Relaxed point defects in KBa3Ta2Ir2O12 (Pn-3m)

Each is one defect in a periodic cell, named by the atoms that it adds and removes. Nearby atoms may have rearranged, and its site needn't be the most stable one. Unless it was free, the lattice is the bulk crystal's, which may come from another functional.

One O vacancy (Ba12Ir8K4O47Ta8, net moment 1.1 μB), relaxed in PBEsol:
79
Lattice="8.011 8.011 0 8.011 0 8.011 -16.0221 -16.0221 -16.0221" pbc="T T T"
K -13.989 -13.989 -14.036
O -12.002 -12.002 -14.042
Ba -10.035 -10.035 -14.025
Ir -8.01 -8.01 -12.242
O -7.999 -10.01 -12.125
O -6.012 -8.022 -12.11
Ir -12.018 -12.018 -12.02
O -9.997 -12.019 -12.028
O -4.006 -6.026 -12.002
O -7.997 -12.014 -10.038
K -9.979 -9.979 -10.014
Ba -6.05 -9.975 -10.012
O -4.042 -7.994 -10.037
Ba -6.042 -6.042 -10.012
Ba -2.031 -5.978 -10.032
O -4.022 -4.022 -9.999
O -7.974 -7.974 -9.872
O -5.99 -12.001 -8.033
O -4.019 -10.031 -8.001
O -6.012 -8.027 -7.985
Ir -4.001 -8.011 -8.001
O -0.009 -6.05 -7.976
O -3.99 -5.99 -8.028
Ta -4.006 -4.006 -8.017
O -2.021 -4.021 -8.002
Ir 0.001 -4.008 -8.006
O 0.016 -1.992 -7.965
Ta 0.003 0.003 -7.984
O -1.953 -7.996 -7.935
O -4.007 -8.025 -5.992
Ba -2.028 -5.983 -6.015
O -3.99 -3.99 -6.029
O -0.015 -3.975 -5.994
Ba -1.999 -1.999 -6.007
Ba 2.001 -2.003 -6.008
O -0.015 -0.015 -5.976
K 2.001 2.001 -6.006
O -1.999 -7.999 -4.114
O -0.011 -6.012 -4.099
O -4.008 -9.997 -4.016
Ta -4 -8.011 -4.016
O -3.978 -6.026 -3.988
Ir -4.004 -4.004 -4.004
O -1.984 -4.032 -4.015
Ta 0 -4.013 -4.016
O 1.985 -4.006 -3.991
O 0.017 -2.029 -4.009
Ir -0.001 -0.001 -4.005
O 2.028 -0.016 -3.976
Ba -1.964 -6.05 -2.001
O 0.017 -4.042 -2.026
Ba 2.033 -2.031 -2.02
O 0.005 0.005 -1.98
O 4.008 0.014 -2.027
Ba 2.031 2.031 -2.022
O 3.991 3.991 -1.989
K 5.983 5.983 -2.019
Ta 0.002 0.002 -0.112
O 2.021 -3.99 -0.017
O 3.99 -2.021 0.009
O 1.961 -0.009 0.035
Ir 4.003 0.001 0.005
O 6.02 0.016 0.046
O 4.021 2.022 -0.022
O 7.996 1.999 0.026
Ta 4.008 4.008 -0.011
O 5.991 3.992 0.01
Ir 8.011 4.01 0.01
O 8.026 6.059 0.077
Ba 2.029 -2.028 1.996
O 4.036 -0.015 2.017
Ba 6.008 2.001 2.003
O 7.997 4.004 2.019
Ta 3.998 0 3.995
O 5.982 0.017 4.002
O 7.995 2.028 4.035
Ta 8.011 4.011 3.996
O 9.996 4.033 4.023
O 11.99 6.027 3.996
